Relaxed surfaces of CsTaP2 (C2/c)

Miller indices refer to the conventional cell with roughly a = 7.5 Å, b = 12.4 Å, c = 6.2 Å, beta = 114.0°. A slab's termination, or an adsorbate's site, needn't be the most stable one. Unless it was free, the lattice is the bulk crystal's, which may come from another functional.

A (010) slab (4 Cs, 8 P and 4 Ta atoms), relaxed in r2SCAN:
16
Lattice="6.2617 0 0 3.0123 7.2749 0 0 0 26.6158" pbc="T T F"
Cs 1.565 0 8.297
P 4.66 2.266 8.914
P 7.745 5.009 8.914
Ta 3.072 3.637 10.052
Ta 6.202 3.637 10.104
P 1.531 2.301 11.287
P 4.612 4.974 11.287
Cs 4.696 0 12.059
Cs 3.072 3.637 14.556
P 6.236 1.337 15.329
P 6.168 5.938 15.329
Ta 1.565 0 16.512
Ta 4.696 0 16.564
P 3.108 1.371 17.702
P 3.036 5.904 17.702
Cs 6.202 3.637 18.319

A (110) slab (6 Cs, 12 P and 6 Ta atoms), relaxed in r2SCAN:
24
Lattice="6.2617 0 0 1.5062 7.3567 0 0 0 33.4511" pbc="T T F"
Cs 6.097 3.43 8.408
P 1.414 6.885 8.606
P 3.04 1.689 9.766
Ta 3.037 7.286 10.31
Ta 4.654 0.018 10.367
P 4.644 5.65 11.004
P 6.273 0.416 12.079
Cs 1.584 3.883 12.622
Cs 4.692 7.24 14.488
P 4.708 3.39 14.965
P 1.578 5.465 16.152
Ta 6.321 3.716 16.7
Ta 3.19 3.803 16.751
P 1.671 2.054 17.299
P 4.803 4.129 18.486
Cs 4.819 0.28 18.963
Cs 1.665 3.636 20.829
P 3.238 7.103 21.372
P 4.867 1.87 22.447
Ta 3.351 0.144 23.084
Ta 0.212 0.233 23.141
P 6.471 5.83 23.685
P 1.836 0.634 24.845
Cs 3.414 4.09 25.043

A (130) slab (6 Cs, 12 P and 6 Ta atoms), relaxed in r2SCAN with the first 10 atoms held:
24
Lattice="6.2617 0 0 -1.7432 12.648 0 0 0 27.1702" pbc="T T F"
P 4.563 12.113 11.624
P 1.462 6.907 11.868
P 4.681 4.612 13.213
Cs 1.447 10.481 13.403
Ta 3.072 6.347 13.544
Ta -0.059 6.395 13.626
Cs 1.565 2.262 13.767
P 4.593 8.131 13.957
P 1.55 5.836 15.302
P 4.711 0.63 15.546
P -0.014 0.536 8.228
P 1.425 10.841 9.643
Ta 4.703 0.002 9.929
Cs -0.033 3.83 9.878
Ta -0.155 12.625 9.877
Cs 4.564 8.764 10.174
P 3.116 1.764 10.316
P -0.103 10.978 16.854
Cs 4.71 3.979 16.996
Ta 0.053 0.093 17.241
Ta 3.167 0.118 17.294
Cs 3.045 8.913 17.292
P 1.587 1.902 17.527
P 3.026 12.207 18.942

A (100) slab (6 Cs, 12 P and 6 Ta atoms), relaxed in r2SCAN:
24
Lattice="6.2617 0 0 0 12.7891 0 0 0 26.315" pbc="T T F"
P 3.211 1.407 8.562
P 0.08 11.382 8.562
Ta 4.83 0.051 9.666
Cs 1.412 4.255 9.715
Cs 4.543 8.534 9.715
Ta 1.7 12.738 9.666
P 0.171 1.219 10.994
P 3.302 11.57 10.994
P 4.703 5.218 11.788
P 1.573 7.571 11.788
Cs 3.19 1.917 13.158
Ta 0.059 6.346 13.158
Ta 3.19 6.443 13.158
Cs 0.059 10.872 13.158
P 1.677 5.218 14.527
P 4.808 7.571 14.527
P 6.209 1.219 15.321
P 3.078 11.57 15.321
Ta 1.55 0.051 16.649
Cs 4.968 4.255 16.6
Cs 1.837 8.534 16.6
Ta 4.681 12.738 16.649
P 3.17 1.407 17.753
P 0.039 11.382 17.753
